Relaxed point defects in Mg5CdS6 (C2/m)

Each is one defect in a periodic cell, named by the atoms that it adds and removes. Nearby atoms may have rearranged, and its site needn't be the most stable one. Unless it was free, the lattice is the bulk crystal's, which may come from another functional.

V in place of one Mg atom (Cd4Mg19S24V, charge +1, atomic moments summing to 1.8 μB), relaxed in HSE06:
48
Lattice="-5.3748 5.5714 6.0574 -5.3748 -5.5714 6.0574 7.4962 5.5714 6.0725" pbc="T T T"
Mg -1.082 1.865 3.035
S -3.2 1.913 4.547
S -3.29 -1.906 4.615
S -0.06 -0.002 4.563
S 0.025 3.67 4.562
Mg -2.157 0.007 6.043
Mg 1.061 1.836 6.058
Mg -2.147 3.732 6.051
Mg 4.268 3.731 6.067
S -4.369 -3.596 7.493
S -1.129 -1.903 7.527
S -4.293 -0.081 7.46
S -4.316 3.666 7.548
S -1.039 5.581 7.545
S 5.407 5.568 7.536
S -1.12 1.884 7.57
S 2.096 3.67 7.556
Mg -3.226 -1.864 9.096
Cd -6.46 0.008 9.1
Cd -0.03 -0.026 9.069
Mg -3.218 1.897 9.118
Mg 3.204 1.865 9.082
Mg -6.435 3.709 9.062
Mg -0.028 3.707 9.079
Cd -3.223 5.545 9.105
Cd 3.207 5.579 9.075
Mg -0.034 7.468 9.057
S -8.66 -0.003 10.638
S -2.213 0.009 10.629
S -5.361 1.911 10.603
S -2.124 3.671 10.648
S -2.133 7.456 10.604
S 1.063 9.238 10.627
S 1.116 1.974 10.682
S 1.041 5.488 10.714
Mg -4.313 0.002 12.116
Mg -7.524 1.83 12.102
Mg -1.103 1.83 12.129
Mg -4.314 3.736 12.117
V 2.122 3.706 12.124
Mg -1.096 5.579 12.133
Mg 2.122 7.416 12.123
Mg 2.122 11.115 12.124
S -3.266 1.911 13.629
S 0.036 3.666 13.559
S -3.192 5.57 13.611
S -0.05 7.485 13.628
Mg -2.194 3.71 15.171

V in place of one Mg atom (Cd4Mg19S24V, atomic moments summing to 2.6 μB), relaxed in HSE06:
48
Lattice="-5.3748 5.5714 6.0574 -5.3748 -5.5714 6.0574 7.4962 5.5714 6.0725" pbc="T T T"
Mg -1.074 1.869 3.019
S -3.229 -1.905 4.578
S -0.065 -0.003 4.581
S -3.199 1.909 4.552
S 0.019 3.667 4.563
Mg -2.163 -0.004 6.052
Mg 1.061 1.836 6.058
Mg -2.156 3.733 6.057
Mg 4.279 3.732 6.061
S -4.336 -3.655 7.539
S -1.112 -1.906 7.548
S -4.253 -0.015 7.517
S -4.332 3.667 7.546
S -1.032 5.573 7.532
S 5.403 5.569 7.537
S -1.113 1.898 7.556
S 2.103 3.667 7.554
Mg -3.238 -1.867 9.078
Cd -6.453 0 9.081
Cd -0.018 -0.005 9.087
Mg -3.236 1.869 9.088
Mg 3.196 1.869 9.099
Mg -6.453 3.707 9.08
Mg -0.015 3.704 9.097
Cd -3.234 5.566 9.087
Cd 3.2 5.571 9.094
Mg -0.016 7.44 9.088
S -8.656 -0.003 10.637
S -2.22 0.002 10.643
S -5.363 1.906 10.614
S 1.084 1.917 10.637
S -2.141 3.666 10.627
S -2.14 7.47 10.619
S 1.079 9.238 10.629
S 1 5.555 10.658
Mg -4.314 0.002 12.116
Mg 2.122 0.006 12.124
Mg -7.539 1.838 12.114
Mg -1.089 1.838 12.117
Mg -4.314 3.732 12.116
V 2.122 3.732 12.124
Mg -1.089 5.568 12.123
Mg 2.122 7.399 12.123
S -3.265 1.906 13.618
S -0.023 3.666 13.597
S -3.188 5.57 13.594
S -0.053 7.481 13.623
Mg -2.175 3.707 15.153

V in place of one Mg atom (Cd4Mg19S24V, charge -1, atomic moments summing to 3 μB), relaxed in HSE06:
48
Lattice="-5.3748 5.5714 6.0574 -5.3748 -5.5714 6.0574 7.4962 5.5714 6.0725" pbc="T T T"
Mg -1.073 1.873 3.019
S -3.194 1.912 4.55
S -3.227 -1.918 4.575
S -0.089 0 4.595
S 0.023 3.659 4.566
Mg -5.37 -5.563 6.052
Mg -2.171 -0.009 6.058
Mg 1.062 1.843 6.054
Mg -2.16 3.735 6.059
Mg 4.282 3.737 6.067
S -4.348 -3.646 7.534
S -4.248 -0.017 7.518
S -4.352 3.65 7.542
S -1.012 5.578 7.52
S 5.417 5.565 7.539
S -1.107 -1.913 7.56
S -1.114 1.91 7.553
S 2.094 3.661 7.558
Mg -3.239 -1.872 9.081
Cd -6.451 -0.002 9.076
Cd -0.018 0.002 9.082
Mg -3.235 1.869 9.081
Mg 3.199 1.872 9.096
Mg -6.452 3.7 9.084
Mg -0.016 3.708 9.095
Cd -3.237 5.575 9.093
Cd 3.199 5.569 9.1
Mg -0.019 7.434 9.095
S -8.663 -0.01 10.637
S -2.226 0.008 10.644
S -5.345 1.909 10.618
S 1.092 1.918 10.628
S -2.134 3.655 10.627
S -2.128 7.494 10.632
S 1.087 9.237 10.624
S 0.993 5.56 10.658
Mg -4.31 -0.006 12.114
Mg -7.54 1.836 12.117
Mg -1.086 1.839 12.121
Mg -4.313 3.735 12.112
V 2.119 3.73 12.122
Mg -1.092 5.566 12.117
Mg 2.121 7.397 12.12
S -3.281 1.913 13.611
S -0.028 3.664 13.601
S -3.186 5.576 13.588
S -0.056 7.48 13.62
Mg -2.173 3.7 15.148

Cr in place of one Cd atom (Cd3CrMg20S24, charge +4, atomic moments summing to 2 μB), relaxed in r2SCAN:
48
Lattice="-5.3748 5.5714 6.0574 -5.3748 -5.5714 6.0574 7.4962 5.5714 6.0725" pbc="T T T"
Mg -1.084 1.826 3.022
S -0.072 3.819 4.448
S -3.199 -1.893 4.575
S -0.05 -0.004 4.569
S -3.201 1.882 4.575
Mg -2.187 3.751 6.05
Mg -5.354 -1.817 6.067
Mg -2.155 -0.004 6.057
Mg -5.357 1.81 6.065
Mg 1.052 1.789 6.069
Mg 4.287 3.774 6.055
Mg 1.069 5.569 6.093
S -4.337 -3.688 7.531
S -1.117 -1.894 7.532
S -1.115 1.892 7.53
S -4.336 3.685 7.531
S 2.13 3.663 7.525
S -1.034 5.569 7.538
S 5.387 5.569 7.549
S -4.397 0 7.653
Mg -3.239 -1.873 9.08
Cr -6.45 -0.003 9.09
Cd -0.017 -0.003 9.088
Mg -3.237 1.867 9.079
Mg 3.208 1.865 9.091
Mg -6.46 3.74 9.076
Mg -0.017 3.696 9.091
Cd -3.237 5.569 9.08
Cd 3.198 5.568 9.102
Mg -0.021 7.441 9.09
S -8.497 -0.005 10.508
S -5.45 1.745 10.501
S -2.217 -0.003 10.601
S 1.082 1.885 10.645
S 0.991 5.566 10.635
S 1.081 9.247 10.648
S -2.172 3.66 10.656
S -2.17 7.475 10.654
Mg 2.11 -0.002 12.121
Mg -7.567 1.814 12.108
Mg -1.087 1.792 12.112
Mg -4.325 3.775 12.127
Mg -1.099 5.568 12.1
S -3.243 1.904 13.58
S -3.201 5.568 13.629
S 0.031 3.81 13.727
S 0.029 7.325 13.725
Mg -2.168 3.7 15.148

Cr in place of one Cd atom (Cd3CrMg20S24, charge +2, atomic moments summing to 2 μB), loosely relaxed in r2SCAN:
48
Lattice="-5.3748 5.5714 6.0574 -5.3748 -5.5714 6.0574 7.4962 5.5714 6.0725" pbc="T T T"
Mg -1.076 1.831 3.015
S -0.058 3.796 4.445
S -3.201 -1.893 4.574
S -0.045 -0.014 4.574
S -3.202 1.867 4.572
Mg -2.139 -0.013 6.041
Mg -2.155 3.725 6.047
Mg 4.279 3.754 6.043
Mg -5.362 -1.842 6.06
Mg -5.363 1.816 6.059
Mg 1.077 1.78 6.076
Mg -5.376 5.559 6.06
Mg 1.093 5.557 6.07
S -4.317 -3.701 7.532
S -1.112 -1.907 7.522
S -1.112 1.884 7.522
S 2.126 3.644 7.533
S -4.315 3.677 7.532
S -1.009 5.56 7.531
S 5.394 5.561 7.548
S -4.397 -0.012 7.652
Mg -3.225 -1.885 9.082
Cr -6.432 -0.012 9.094
Cd -0.013 -0.013 9.092
Mg -3.225 1.856 9.083
Mg 3.22 1.853 9.094
Mg -6.453 3.716 9.071
Mg -0.007 3.684 9.089
Cd -3.215 5.56 9.081
Cd 3.19 5.558 9.099
Mg -0.006 7.433 9.09
S -8.495 -0.013 10.532
S -5.435 1.752 10.502
S -2.216 -0.016 10.614
S 1.094 1.878 10.649
S -2.142 3.648 10.644
S 0.991 5.557 10.644
S -2.142 7.469 10.646
S 1.093 9.237 10.649
Mg -7.534 1.82 12.106
Mg -1.101 1.787 12.094
Mg -4.295 3.765 12.137
Mg -1.091 5.557 12.144
S -3.248 1.902 13.589
S -3.189 5.562 13.622
S 0.036 3.781 13.719
S 0.032 7.338 13.717
Mg -2.155 3.695 15.148

Cr in place of one Cd atom (Cd3CrMg20S24, atomic moments summing to 3.4 μB), loosely relaxed in r2SCAN:
48
Lattice="-5.3748 5.5714 6.0574 -5.3748 -5.5714 6.0574 7.4962 5.5714 6.0725" pbc="T T T"
Mg -1.079 1.871 3.026
S 0.01 3.675 4.548
S -3.214 -1.878 4.576
S -0.062 -0.007 4.576
S -3.214 1.873 4.576
Mg 1.05 1.839 6.048
Mg -2.138 3.723 6.04
Mg -2.17 -0.002 6.056
Mg 4.286 3.725 6.073
S -4.321 -3.699 7.53
S -1.139 -1.887 7.549
S -4.321 3.692 7.53
S -1.03 5.568 7.529
S 5.398 5.572 7.545
S -4.391 -0.002 7.627
S -1.139 1.879 7.553
S 2.095 3.661 7.556
Mg -3.254 -1.873 9.101
Cr -6.454 -0.002 9.083
Cd -0.02 -0.003 9.089
Mg -3.252 1.867 9.101
Mg 3.215 1.867 9.077
Mg -6.456 3.694 9.08
Mg -0.02 3.697 9.09
Cd -3.226 5.568 9.093
Cd 3.187 5.569 9.085
Mg -0.019 7.439 9.089
S -8.518 -0.004 10.536
S -2.215 -0.003 10.646
S -5.37 1.881 10.598
S 1.101 1.88 10.628
S -2.134 3.661 10.623
S 0.991 5.568 10.65
S -2.134 7.475 10.622
S 1.101 9.258 10.626
Mg -10.74 -0.004 12.107
Mg -4.323 -0.004 12.095
Mg -7.515 1.841 12.096
Mg -1.089 1.842 12.131
Mg -4.325 3.723 12.104
Mg 2.101 3.724 12.139
Mg -1.091 5.57 12.141
Mg 2.1 7.414 12.138
S -3.28 1.905 13.612
S -0.043 3.685 13.639
S -3.199 5.569 13.59
S -0.047 7.461 13.632
Mg -2.161 3.698 15.135

Cr in place of one Cd atom (Cd3CrMg20S24, charge -2, atomic moments summing to 3.6 μB), loosely relaxed in r2SCAN:
48
Lattice="-5.3748 5.5714 6.0574 -5.3748 -5.5714 6.0574 7.4962 5.5714 6.0725" pbc="T T T"
Mg -1.081 1.899 3.026
S -3.19 -1.925 4.57
S -0.104 -0.005 4.589
S -3.19 1.919 4.57
S 0.02 3.664 4.564
Mg 1.046 1.845 6.031
Mg -2.146 3.748 6.029
Mg -5.389 -1.82 6.078
Mg -2.188 -0.002 6.059
Mg -5.389 1.817 6.076
Mg 4.291 3.72 6.09
S -4.347 -3.654 7.535
S -4.238 -0.001 7.526
S -4.345 3.646 7.537
S 2.079 3.643 7.547
S -1.008 5.566 7.525
S 5.44 5.57 7.532
S -1.121 -1.904 7.562
S -1.118 1.899 7.562
Mg -3.27 -1.862 9.086
Cr -6.455 -0.002 9.084
Cd -0.019 -0.003 9.089
Mg -3.269 1.857 9.086
Mg 3.231 1.855 9.091
Mg -6.455 3.666 9.08
Mg -0.021 3.698 9.091
Cd -3.241 5.568 9.093
Cd 3.203 5.569 9.085
Mg -0.019 7.438 9.087
S -8.671 -0.004 10.638
S -2.218 -0.002 10.647
S -5.354 1.905 10.619
S 1.083 1.899 10.616
S -2.122 3.641 10.633
S -2.118 7.495 10.632
S 1.079 9.237 10.616
S 0.969 5.57 10.653
Mg -10.722 -0.005 12.103
Mg -4.329 -0.001 12.082
Mg -7.52 1.815 12.086
Mg -1.082 1.847 12.146
Mg -4.331 3.718 12.09
Mg -1.085 5.567 12.153
S -3.291 1.924 13.603
S -0.059 3.661 13.617
S -3.196 5.567 13.588
S -0.058 7.472 13.615
Mg -2.144 3.708 15.151

Cr in place of one Cd atom (Cd3CrMg20S24, charge -1, atomic moments summing to 4 μB), relaxed in r2SCAN:
48
Lattice="-5.3748 5.5714 6.0574 -5.3748 -5.5714 6.0574 7.4962 5.5714 6.0725" pbc="T T T"
Mg -1.081 1.901 3.026
S -3.21 -1.898 4.554
S -0.075 -0.004 4.575
S -3.213 1.891 4.556
S 0.021 3.662 4.568
Mg 1.044 1.851 6.042
Mg -2.143 3.741 6.019
Mg -5.39 -1.83 6.087
Mg -2.174 -0.003 6.063
Mg -5.392 1.823 6.087
Mg 4.292 3.713 6.079
S -4.243 -0.003 7.519
S -4.323 3.674 7.55
S -1.032 5.568 7.534
S 5.411 5.568 7.545
S -4.325 -3.68 7.552
S -1.121 -1.905 7.56
S -1.119 1.899 7.56
S 2.1 3.668 7.562
Mg -3.271 -1.851 9.087
Cr -6.455 -0.002 9.084
Cd -0.019 -0.003 9.089
Mg -3.269 1.845 9.087
Mg 3.232 1.844 9.092
Mg -6.454 3.664 9.08
Mg -0.02 3.696 9.089
Cd -3.241 5.569 9.093
Cd 3.203 5.567 9.085
Mg -0.019 7.44 9.089
S -8.666 -0.003 10.645
S -2.207 -0.004 10.649
S -5.353 1.908 10.627
S 1.082 1.9 10.618
S -2.141 3.671 10.617
S 0.994 5.567 10.644
S -2.139 7.469 10.616
S 1.08 9.237 10.618
Mg -10.736 -0.003 12.1
Mg -4.336 -0.003 12.078
Mg -7.52 1.823 12.077
Mg -1.082 1.85 12.133
Mg -4.331 3.715 12.103
Mg -1.077 5.568 12.158
S -3.272 1.894 13.619
S -0.06 3.658 13.609
S -3.205 5.569 13.586
S -0.06 7.474 13.611
Mg -2.144 3.72 15.149

Cr in place of one Cd atom (Cd3CrMg20S24, charge +1, atomic moments summing to 2.7 μB), relaxed in r2SCAN:
48
Lattice="-5.3748 5.5714 6.0574 -5.3748 -5.5714 6.0574 7.4962 5.5714 6.0725" pbc="T T T"
Mg -1.071 1.844 3.023
S -0.047 3.789 4.455
S -3.199 -1.893 4.571
S -0.034 -0.012 4.574
S -3.198 1.867 4.57
Mg -2.138 -0.013 6.033
Mg 4.278 3.742 6.044
Mg -5.368 -1.852 6.051
Mg -5.367 1.827 6.051
Mg 1.079 1.799 6.078
Mg -2.148 3.721 6.054
Mg -5.373 5.558 6.071
S -4.316 -3.704 7.537
S -1.113 -1.904 7.525
S -1.113 1.879 7.526
S 2.12 3.644 7.535
S -4.316 3.68 7.538
S -1.009 5.558 7.535
S 5.391 5.558 7.543
S -4.397 -0.013 7.635
Mg -3.229 -1.885 9.08
Cr -6.442 -0.014 9.082
Cd -0.01 -0.013 9.089
Mg -3.23 1.859 9.079
Mg 3.211 1.861 9.099
Mg -6.446 3.703 9.081
Mg -0.009 3.685 9.09
Cd -3.204 5.558 9.083
Cd 3.186 5.559 9.095
Mg -0.009 7.432 9.089
S -8.492 -0.012 10.523
S -5.422 1.756 10.511
S -2.212 -0.013 10.617
S -2.141 3.642 10.642
S 0.99 5.559 10.644
S -2.141 7.473 10.642
S 1.094 1.876 10.651
S 1.094 9.24 10.651
Mg -4.301 -0.012 12.103
Mg -7.523 1.824 12.111
Mg -1.097 1.802 12.101
Mg -4.296 3.747 12.134
Mg -1.094 5.558 12.131
S -3.254 1.903 13.591
S -3.18 5.559 13.622
S 0.027 3.792 13.724
S 0.029 7.326 13.724
Mg -2.163 3.685 15.157

Cr in place of one Cd atom (Cd3CrMg20S24, charge +1, atomic moments summing to 2.7 μB), relaxed in HSE06:
48
Lattice="-5.3748 5.5714 6.0574 -5.3748 -5.5714 6.0574 7.4962 5.5714 6.0725" pbc="T T T"
Mg -1.07 1.847 3.024
S -0.051 3.8 4.447
S -3.2 -1.898 4.573
S -0.039 -0.012 4.577
S -3.2 1.871 4.572
Mg -2.143 -0.013 6.04
Mg 4.282 3.741 6.049
Mg -5.368 -1.847 6.055
Mg -5.368 1.821 6.054
Mg 1.075 1.802 6.072
Mg -2.147 3.725 6.051
Mg -5.37 5.558 6.065
S -4.314 -3.7 7.534
S -1.113 -1.912 7.527
S -1.112 1.887 7.526
S 2.121 3.637 7.535
S -4.314 3.673 7.534
S -1.009 5.558 7.532
S 5.396 5.559 7.542
S -4.409 -0.012 7.643
Mg -3.231 -1.88 9.08
Cr -6.448 -0.007 9.081
Cd -0.009 -0.013 9.088
Mg -3.23 1.853 9.08
Mg 3.21 1.855 9.099
Mg -6.444 3.7 9.081
Mg -0.009 3.691 9.089
Cd -3.205 5.557 9.082
Cd 3.188 5.557 9.096
Mg -0.009 7.425 9.089
S -8.482 -0.012 10.518
S -5.425 1.749 10.505
S -2.207 -0.014 10.625
S -2.142 3.635 10.644
S 0.991 5.558 10.647
S -2.141 7.48 10.642
S 1.094 1.885 10.651
S 1.094 9.231 10.651
Mg -4.299 -0.013 12.105
Mg -7.522 1.82 12.109
Mg -1.093 1.803 12.106
Mg -4.3 3.744 12.13
Mg -1.095 5.558 12.129
S -3.252 1.909 13.591
S -3.185 5.559 13.612
S 0.03 3.8 13.731
S 0.03 7.321 13.729
Mg -2.163 3.69 15.156

Cr in place of one Cd atom (Cd3CrMg20S24, atomic moments summing to 3.4 μB), relaxed in HSE06:
48
Lattice="-5.3748 5.5714 6.0574 -5.3748 -5.5714 6.0574 7.4962 5.5714 6.0725" pbc="T T T"
Mg -1.079 1.869 3.026
S 0.006 3.678 4.541
S -3.214 -1.888 4.577
S -0.067 -0.006 4.579
S -3.214 1.88 4.577
Mg 1.046 1.843 6.042
Mg -2.138 3.726 6.04
Mg -2.175 -0.003 6.062
Mg 4.29 3.723 6.078
S -4.32 -3.692 7.53
S -4.32 3.684 7.529
S -1.03 5.568 7.525
S 5.404 5.572 7.541
S -1.141 -1.893 7.553
S -4.399 -0.002 7.632
S -1.141 1.885 7.554
S 2.094 3.657 7.556
Mg -3.252 -1.87 9.103
Cr -6.459 0.004 9.08
Cd -0.019 -0.003 9.089
Mg -3.249 1.863 9.103
Mg 3.212 1.864 9.075
Mg -6.456 3.698 9.08
Mg -0.02 3.7 9.09
Cd -3.229 5.567 9.095
Cd 3.192 5.567 9.084
Mg -0.018 7.435 9.089
S -8.512 -0.003 10.531
S -5.374 1.877 10.592
S 1.102 1.886 10.626
S -2.134 3.656 10.625
S -2.132 7.479 10.622
S 1.103 9.251 10.624
S -2.21 -0.004 10.655
S 0.992 5.567 10.654
Mg -10.734 -0.004 12.102
Mg -4.321 -0.006 12.096
Mg -7.516 1.837 12.098
Mg -1.083 1.845 12.137
Mg -4.33 3.72 12.1
Mg 2.102 3.727 12.139
Mg -1.093 5.57 12.139
Mg 2.1 7.41 12.138
S -3.28 1.908 13.612
S -0.04 3.689 13.644
S -3.202 5.568 13.581
S -0.046 7.461 13.635
Mg -2.164 3.701 15.133

Cr in place of one Cd atom (Cd3CrMg20S24, charge -1, atomic moments summing to 4 μB), relaxed in HSE06:
48
Lattice="-5.3748 5.5714 6.0574 -5.3748 -5.5714 6.0574 7.4962 5.5714 6.0725" pbc="T T T"
Mg -1.079 1.903 3.025
S -3.21 -1.908 4.554
S -0.083 -0.004 4.583
S -3.209 1.901 4.553
S 0.021 3.664 4.567
Mg 1.042 1.855 6.039
Mg -2.144 3.744 6.017
Mg -5.391 -1.827 6.09
Mg -2.179 -0.004 6.068
Mg -5.391 1.82 6.088
Mg 4.293 3.712 6.08
S -4.244 -0.003 7.522
S -1.036 5.568 7.529
S 5.42 5.569 7.537
S -4.324 -3.671 7.553
S -1.119 -1.913 7.561
S -1.119 1.906 7.561
S -4.325 3.663 7.553
S 2.102 3.665 7.563
Mg -3.269 -1.848 9.088
Cr -6.46 0.008 9.078
Cd -0.019 -0.003 9.089
Mg -3.268 1.841 9.089
Mg 3.23 1.841 9.09
Mg -6.455 3.662 9.081
Mg -0.019 3.699 9.09
Cd -3.246 5.567 9.095
Cd 3.209 5.567 9.083
Mg -0.019 7.436 9.089
S -8.665 -0.004 10.643
S -5.352 1.905 10.626
S 1.081 1.906 10.618
S -2.141 3.666 10.615
S 0.998 5.567 10.649
S -2.141 7.47 10.615
S 1.081 9.229 10.617
S -2.208 -0.004 10.66
Mg -10.731 -0.004 12.096
Mg -4.336 -0.002 12.082
Mg -7.519 1.82 12.075
Mg -1.081 1.854 12.138
Mg -4.331 3.711 12.099
Mg -1.077 5.567 12.154
S -3.272 1.898 13.622
S -0.061 3.661 13.61
S -3.205 5.568 13.576
S -0.062 7.477 13.608
Mg -2.145 3.723 15.148

Cr in place of one Cd atom (Cd3CrMg20S24, charge +4, atomic moments summing to 2 μB), relaxed in HSE06:
48
Lattice="-5.3748 5.5714 6.0574 -5.3748 -5.5714 6.0574 7.4962 5.5714 6.0725" pbc="T T T"
Mg -1.079 1.837 3.022
S -0.07 3.811 4.454
S -3.204 -1.892 4.577
S -0.061 -0.002 4.57
S -3.203 1.882 4.575
Mg -2.186 3.758 6.038
Mg -5.349 -1.817 6.07
Mg -2.168 -0.003 6.068
Mg -5.351 1.811 6.065
Mg 1.033 1.797 6.062
Mg 4.307 3.76 6.064
Mg 1.051 5.568 6.086
S -4.326 -3.686 7.527
S -1.126 -1.904 7.544
S -1.123 1.903 7.54
S -4.326 3.682 7.529
S 2.13 3.661 7.518
S -1.04 5.57 7.539
S 5.393 5.567 7.551
S -4.417 0 7.662
Mg -3.249 -1.862 9.09
Cr -6.456 0.003 9.089
Cd -0.019 -0.004 9.083
Mg -3.247 1.858 9.089
Mg 3.213 1.863 9.084
Mg -6.455 3.729 9.079
Mg -0.018 3.709 9.092
Cd -3.24 5.567 9.088
Cd 3.2 5.568 9.098
Mg -0.02 7.426 9.092
S -8.498 -0.005 10.492
S -5.445 1.757 10.513
S -2.189 -0.003 10.624
S 1.089 1.887 10.632
S 0.998 5.565 10.644
S 1.087 9.242 10.635
S -2.175 3.653 10.663
S -2.174 7.48 10.658
Mg -7.564 1.806 12.094
Mg -1.065 1.805 12.124
Mg -4.344 3.768 12.119
Mg -1.092 5.568 12.094
S -3.244 1.906 13.571
S -3.218 5.567 13.615
S 0.035 3.815 13.722
S 0.031 7.325 13.719
Mg -2.162 3.7 15.142
Mg -3.253 5.567 18.174

Cr in place of one Cd atom (Cd3CrMg20S24, charge -2, atomic moments summing to 3.6 μB), relaxed in HSE06:
48
Lattice="-5.3748 5.5714 6.0574 -5.3748 -5.5714 6.0574 7.4962 5.5714 6.0725" pbc="T T T"
Mg -1.079 1.902 3.023
S -3.188 -1.929 4.566
S -0.107 -0.003 4.596
S -3.187 1.921 4.565
S 0.016 3.666 4.559
Mg 1.046 1.858 6.026
Mg -2.145 3.75 6.028
Mg -5.389 -1.822 6.079
Mg -2.192 -0.005 6.068
Mg -5.39 1.815 6.078
Mg 4.29 3.708 6.093
S -4.346 -3.65 7.54
S -4.244 -0.003 7.526
S -4.347 3.643 7.541
S -1.01 5.569 7.523
S 5.443 5.568 7.525
S -1.114 -1.912 7.566
S -1.113 1.903 7.563
S 2.08 3.647 7.555
Mg -3.268 -1.857 9.089
Cr -6.46 0.008 9.078
Cd -0.019 -0.003 9.089
Mg -3.267 1.849 9.089
Mg 3.229 1.85 9.09
Mg -6.455 3.664 9.083
Mg -0.02 3.701 9.088
Cd -3.246 5.569 9.092
Cd 3.208 5.565 9.087
Mg -0.018 7.434 9.092
S -8.666 -0.004 10.637
S -5.357 1.903 10.621
S 1.075 1.904 10.613
S -2.121 3.649 10.621
S -2.12 7.488 10.622
S 1.075 9.234 10.615
S -2.207 -0.006 10.661
S 0.972 5.567 10.656
Mg -10.717 -0.003 12.096
Mg -4.327 -0.004 12.082
Mg -7.521 1.814 12.086
Mg -1.085 1.857 12.149
Mg -4.328 3.708 12.088
Mg -1.086 5.569 12.154
S -3.292 1.915 13.615
S -0.056 3.663 13.616
S -3.206 5.571 13.575
S -0.057 7.475 13.616
Mg -2.146 3.715 15.146

Mn in place of one Mg atom (Cd4Mg19MnS24, charge +3, atomic moments summing to 2.3 μB), relaxed in r2SCAN:
48
Lattice="-5.3748 5.5714 6.0574 -5.3748 -5.5714 6.0574 7.4962 5.5714 6.0725" pbc="T T T"
Mg -1.086 1.872 3.036
S -3.205 -1.879 4.538
S -3.206 1.881 4.537
S 0.03 3.677 4.517
S -0.035 0.001 4.574
Mg -2.156 0.002 6.027
Mg -2.145 3.725 6.028
Mg 1.06 1.842 6.058
Mg 4.27 3.725 6.093
S -4.404 -3.812 7.415
S -4.406 3.816 7.414
S -4.207 0.003 7.534
S -1.073 5.573 7.477
S 5.517 5.574 7.473
S -1.134 -1.926 7.566
S -1.132 1.928 7.565
S 2.092 3.678 7.6
Cd -6.395 0.002 9.042
Cd -0.044 0 9.044
Mg -0.079 3.799 9.025
Mg -0.078 7.345 9.024
Mg 3.21 1.871 9.082
Mg -6.461 3.704 9.093
Cd -3.208 5.572 9.131
Cd 3.143 5.572 9.135
Mg -3.173 -1.77 9.155
Mg -3.171 1.772 9.157
S -5.345 1.897 10.573
S -2.122 3.646 10.614
S 0.955 5.573 10.644
S -2.119 7.5 10.611
S -8.769 0 10.7
S -2.179 0.001 10.702
S 1.152 1.762 10.756
S 1.152 9.386 10.759
Mg -4.315 0.002 12.117
Mn 2.121 0.003 12.122
Mg -7.52 1.847 12.086
Mg -4.315 3.732 12.116
Mg 2.122 3.781 12.125
Mg 2.122 7.365 12.125
Mg -1.105 1.851 12.151
Mg -1.095 5.572 12.151
S -0.046 3.695 13.641
S -3.219 5.573 13.601
S -0.046 7.452 13.64
S -3.282 1.897 13.656
Mg -2.165 3.701 15.139

Mn in place of one Mg atom (Cd4Mg19MnS24, charge +1, atomic moments summing to 3.8 μB), relaxed in r2SCAN:
48
Lattice="-5.3748 5.5714 6.0574 -5.3748 -5.5714 6.0574 7.4962 5.5714 6.0725" pbc="T T T"
Mg -1.064 1.88 3.034
S -3.198 -1.879 4.53
S -3.199 1.881 4.53
S 0 3.691 4.546
S -0.052 0.002 4.579
Mg -2.14 0.001 6.046
Mg -5.373 1.825 6.055
Mg 1.061 1.846 6.06
Mg -2.158 3.712 6.066
Mg 4.277 3.716 6.055
S -4.346 -3.698 7.512
S -4.222 -0.005 7.519
S -4.338 3.679 7.528
S -1.044 5.57 7.515
S 5.53 5.573 7.457
S -1.107 -1.907 7.561
S -1.104 1.908 7.555
S 2.123 3.696 7.569
Cd -6.402 0.002 9.044
Mg -3.213 -1.84 9.108
Cd -0.026 0.005 9.084
Mg -3.214 1.849 9.102
Mg 3.182 1.883 9.084
Mg -6.434 3.691 9.092
Mg -0.038 3.725 9.075
Cd -3.226 5.57 9.092
Cd 3.149 5.573 9.132
Mg -0.039 7.415 9.069
S -5.374 1.879 10.608
S 1.087 1.894 10.65
S -2.149 3.667 10.621
S -2.146 7.481 10.615
S -8.782 0.001 10.719
S -2.208 0.005 10.661
S 0.97 5.579 10.657
S 1.094 9.274 10.665
Mn -10.747 0.001 12.111
Mg -4.314 0.001 12.117
Mg -7.529 1.858 12.121
Mg -1.094 1.863 12.11
Mg -4.314 3.729 12.117
Mg 2.12 3.749 12.122
Mg -1.112 5.573 12.13
S -3.253 1.883 13.629
S -0.053 3.694 13.646
S -3.2 5.573 13.597
S -0.055 7.454 13.646
Mg -2.189 3.694 15.142

Mn in place of one Mg atom (Cd4Mg19MnS24, charge -1, atomic moments summing to 4.2 μB), loosely relaxed in r2SCAN:
48
Lattice="-5.3748 5.5714 6.0574 -5.3748 -5.5714 6.0574 7.4962 5.5714 6.0725" pbc="T T T"
Mg -1.081 1.867 3.028
S -3.181 -1.915 4.549
S -0.078 -0.008 4.589
S -3.204 1.911 4.552
S 0.032 3.656 4.565
Mg -2.159 -0.002 6.046
Mn -5.38 -1.849 6.065
Mg 1.061 1.831 6.06
Mg -2.157 3.737 6.057
Mg 4.281 3.74 6.059
S -4.337 -3.672 7.541
S -1.123 -1.906 7.541
S -4.22 0.015 7.532
S -1.116 1.914 7.544
S -4.339 3.654 7.542
S -1.011 5.574 7.528
S 5.417 5.569 7.54
S 2.094 3.669 7.558
Mg -3.229 -1.874 9.081
Cd -6.451 -0.005 9.07
Cd -0.02 -0.004 9.08
Mg -3.226 1.886 9.089
Mg 3.204 1.872 9.094
Mg -6.445 3.699 9.075
Mg -0.022 3.7 9.095
Cd -3.234 5.567 9.096
Cd 3.2 5.568 9.105
Mg -0.028 7.459 9.084
S -8.674 -0.004 10.639
S -2.239 0.004 10.642
S -5.345 1.913 10.613
S 1.091 1.899 10.624
S -2.131 3.665 10.64
S 0.976 5.588 10.64
S -2.133 7.488 10.633
S 1.087 9.23 10.633
Mg -4.315 0.007 12.112
Mg -7.527 1.832 12.107
Mg -1.098 1.83 12.119
Mg -4.314 3.732 12.12
Mg -1.094 5.571 12.126
Mg 2.121 7.406 12.124
Mg 2.121 11.134 12.125
S -3.279 1.905 13.617
S -0.08 3.651 13.625
S -3.18 5.57 13.59
S -0.055 7.482 13.613
Mg -2.185 3.701 15.155
